Relaxed structures: Fm-3m Na2S(111) on F-43m GaAs(110)

5 cells of Na2S(111) on 4 of GaAs(110), with [1-21] along [1-10]; the film is strained by +0.7% and −1.3% in the plane and +0.3% along its normal. The learned potential PET-MAD placed the film on the substrate, for up to three pairs of terminations. DFT then relaxed up to 6 Å on each side of the interface, with the rest of the substrate held and the rest of the film rigid, and the same atoms of each slab alone.

The interface (48 As, 48 Ga, 50 Na and 25 S atoms), relaxed in r2SCAN+rVV10:
171
Lattice="-7.9899 0 0 -3.9949 -11.2994 0 0 0 56" pbc="T T F"
As -7.998 -10.071 7.062
As -4.003 -10.071 7.062
As -7.998 -4.421 7.062
As -4.003 -4.421 7.062
Ga -9.995 -8.879 7.731
Ga -6 -8.879 7.731
Ga -6 -3.229 7.731
Ga -2.005 -3.229 7.731
Ga -7.991 -11.285 9.215
Ga -3.996 -11.285 9.215
Ga -7.991 -5.635 9.215
Ga -3.996 -5.635 9.215
As -9.99 -7.053 9.315
As -5.995 -7.053 9.315
As -5.995 -1.403 9.315
As -2 -1.403 9.315
As -7.991 -9.912 11.281
As -3.996 -9.912 11.281
Ga -9.988 -8.489 11.313
Ga -5.992 -8.489 11.313
As -7.991 -4.263 11.281
As -3.996 -4.263 11.281
Ga -5.992 -2.839 11.313
Ga -1.998 -2.839 11.313
As -9.987 -7.062 13.294
As -5.992 -7.062 13.294
Ga -7.99 -5.65 13.294
Ga -3.995 -5.65 13.294
As -5.992 -1.412 13.294
As -1.998 -1.412 13.294
Ga -3.995 0 13.294
Ga 0 0 13.294
As -7.99 -9.887 15.292
As -3.995 -9.887 15.292
Ga -9.987 -8.475 15.292
Ga -5.992 -8.475 15.292
As -7.99 -4.237 15.292
As -3.995 -4.237 15.292
Ga -5.992 -2.825 15.292
Ga -1.998 -2.825 15.292
As -9.987 -7.062 17.289
As -5.992 -7.062 17.289
Ga -7.99 -5.65 17.289
Ga -3.995 -5.65 17.289
As -5.992 -1.412 17.289
As -1.998 -1.412 17.289
Ga -3.995 0 17.289
Ga 0 0 17.289
As -7.99 -9.887 19.287
As -3.995 -9.887 19.287
Ga -9.987 -8.475 19.287
Ga -5.992 -8.475 19.287
As -7.99 -4.237 19.287
As -3.995 -4.237 19.287
Ga -5.992 -2.825 19.287
Ga -1.998 -2.825 19.287
As -9.987 -7.062 21.284
As -5.992 -7.062 21.284
Ga -7.99 -5.65 21.284
Ga -3.995 -5.65 21.284
As -5.992 -1.412 21.284
As -1.998 -1.412 21.284
Ga -3.995 0 21.284
Ga 0 0 21.284
As -7.99 -9.887 23.282
As -3.995 -9.887 23.282
Ga -9.987 -8.475 23.282
Ga -5.992 -8.475 23.282
As -7.99 -4.237 23.282
As -3.995 -4.237 23.282
Ga -5.992 -2.825 23.282
Ga -1.998 -2.825 23.282
As -9.989 -7.072 25.29
As -5.995 -7.084 25.302
Ga -7.987 -5.655 25.272
Ga -4.003 -5.66 25.267
As -5.997 -1.423 25.298
As -1.998 -1.432 25.292
Ga -3.992 -0.013 25.261
Ga -0.007 -0.001 25.281
As -7.99 -9.876 27.263
As -4.004 -9.878 27.3
Ga -9.991 -8.469 27.317
As -7.987 -4.22 27.279
As -4.004 -4.23 27.274
Ga -2.004 -2.81 27.337
Ga -5.998 -8.438 27.372
Ga -5.991 -2.791 27.352
Ga -8.009 -6.013 28.9
Ga -3.999 -6.042 28.879
Ga -4.028 -0.386 28.856
Ga -7.989 -0.365 28.951
As -10 -7.265 29.453
As -6.006 -7.218 29.53
As -5.999 -1.619 29.532
As -2.025 -1.571 29.453
Na -5.536 -9.013 32.053
Na -5.51 -4.485 32.113
Na -1.532 -2.343 32.205
Na -5.488 -0.03 32.202
Na -9.496 -6.844 32.292
S -0.179 -0.005 32.918
S -4.175 -6.765 33.041
S -8.149 -4.571 32.999
S -8.152 -9.093 33.064
S -4.166 -2.282 33.108
Na -10.85 -9.067 33.971
Na -6.797 -6.814 33.988
Na -2.849 -4.538 34.014
Na -6.823 -2.286 33.974
Na -2.812 -0.018 33.985
Na -8.172 -4.551 35.843
Na -0.187 -0.021 35.829
Na -8.177 -9.071 35.853
Na -4.182 -6.797 35.858
Na -4.182 -2.278 35.875
S -10.837 -9.068 36.792
S -6.838 -6.803 36.805
S -2.835 -4.546 36.814
S -6.848 -2.279 36.792
S -2.829 -0.022 36.807
Na -5.496 -9.063 37.742
Na -9.491 -6.803 37.742
Na -5.496 -4.543 37.742
Na -1.501 -2.284 37.742
Na -5.496 -0.024 37.742
Na -10.838 -9.065 39.609
Na -6.843 -6.805 39.609
Na -2.848 -4.545 39.609
Na -6.843 -2.285 39.609
Na -2.848 -0.025 39.609
S -5.504 -9.063 40.55
S -9.499 -6.803 40.55
S -5.504 -4.543 40.55
S -1.509 -2.284 40.55
S -5.504 -0.024 40.55
Na -8.16 -9.063 41.49
Na -4.165 -6.803 41.49
Na -8.16 -4.543 41.49
Na -4.165 -2.284 41.49
Na -0.17 -0.024 41.49
Na -5.511 -9.065 43.358
Na -9.506 -6.805 43.358
Na -5.511 -4.545 43.358
Na -1.516 -2.285 43.358
Na -5.511 -0.025 43.358
S -8.168 -9.063 44.299
S -4.173 -6.803 44.299
S -8.168 -4.543 44.299
S -4.173 -2.284 44.299
S -0.178 -0.024 44.299
Na -10.829 -9.067 45.234
Na -6.834 -6.807 45.234
Na -2.839 -4.547 45.234
Na -6.834 -2.287 45.234
Na -2.839 -0.027 45.234
Na -8.166 -9.059 47.084
Na -4.171 -6.799 47.084
Na -8.166 -4.539 47.084
Na -4.171 -2.279 47.084
Na -0.176 -0.019 47.084
S -10.827 -9.063 48.066
S -6.832 -6.803 48.066
S -2.837 -4.543 48.066
S -6.832 -2.283 48.066
S -2.837 -0.023 48.066
Na -5.497 -9.063 48.925
Na -9.492 -6.804 48.925
Na -5.497 -4.544 48.925
Na -1.502 -2.284 48.925
Na -5.497 -0.024 48.925

The strained slab of Fm-3m Na2S(111) alone (50 Na and 25 S atoms), relaxed in r2SCAN+rVV10:
75
Lattice="-7.9899 0 0 -3.9949 -11.2994 0 0 0 30.24" pbc="T T F"
Na -5.512 -9.062 6.758
Na -9.503 -6.804 6.759
Na -5.509 -4.546 6.759
Na -1.512 -2.282 6.764
Na -5.508 -0.024 6.759
S -8.166 -9.061 7.615
S -4.172 -6.802 7.615
S -8.165 -4.542 7.615
S -4.168 -2.282 7.617
S -0.173 -0.021 7.617
Na -10.827 -9.064 8.589
Na -6.83 -6.804 8.591
Na -2.832 -4.549 8.587
Na -6.826 -2.283 8.59
Na -2.834 -0.024 8.591
Na -8.181 -9.064 10.431
Na -4.188 -6.802 10.43
Na -8.184 -4.543 10.43
Na -4.187 -2.285 10.434
Na -0.19 -0.024 10.434
S -10.834 -9.061 11.374
S -6.84 -6.801 11.373
S -2.845 -4.543 11.373
S -6.84 -2.282 11.374
S -2.845 -0.022 11.373
Na -5.5 -9.062 12.298
Na -9.495 -6.802 12.298
Na -5.5 -4.542 12.298
Na -1.505 -2.282 12.298
Na -5.5 -0.022 12.298
Na -10.841 -9.063 14.165
Na -6.846 -6.803 14.165
Na -2.851 -4.543 14.165
Na -6.846 -2.283 14.165
Na -2.851 -0.024 14.165
S -5.508 -9.062 15.106
S -9.503 -6.802 15.106
S -5.508 -4.542 15.106
S -1.513 -2.282 15.106
S -5.508 -0.022 15.106
Na -8.163 -9.062 16.046
Na -4.168 -6.802 16.046
Na -8.163 -4.542 16.046
Na -4.168 -2.282 16.046
Na -0.173 -0.022 16.046
Na -5.515 -9.063 17.914
Na -9.51 -6.803 17.914
Na -5.515 -4.543 17.914
Na -1.52 -2.283 17.914
Na -5.515 -0.024 17.914
S -8.171 -9.062 18.855
S -4.176 -6.802 18.855
S -8.171 -4.542 18.855
S -4.176 -2.282 18.855
S -0.181 -0.022 18.855
Na -10.832 -9.065 19.79
Na -6.837 -6.805 19.79
Na -2.842 -4.545 19.79
Na -6.837 -2.285 19.79
Na -2.842 -0.026 19.79
Na -8.169 -9.057 21.64
Na -4.175 -6.798 21.64
Na -8.169 -4.538 21.64
Na -4.175 -2.278 21.64
Na -0.18 -0.018 21.64
S -10.83 -9.061 22.622
S -6.835 -6.801 22.622
S -2.841 -4.542 22.622
S -6.835 -2.282 22.622
S -2.841 -0.022 22.622
Na -5.5 -9.062 23.482
Na -9.496 -6.802 23.482
Na -5.5 -4.542 23.482
Na -1.506 -2.282 23.482
Na -5.501 -0.022 23.482
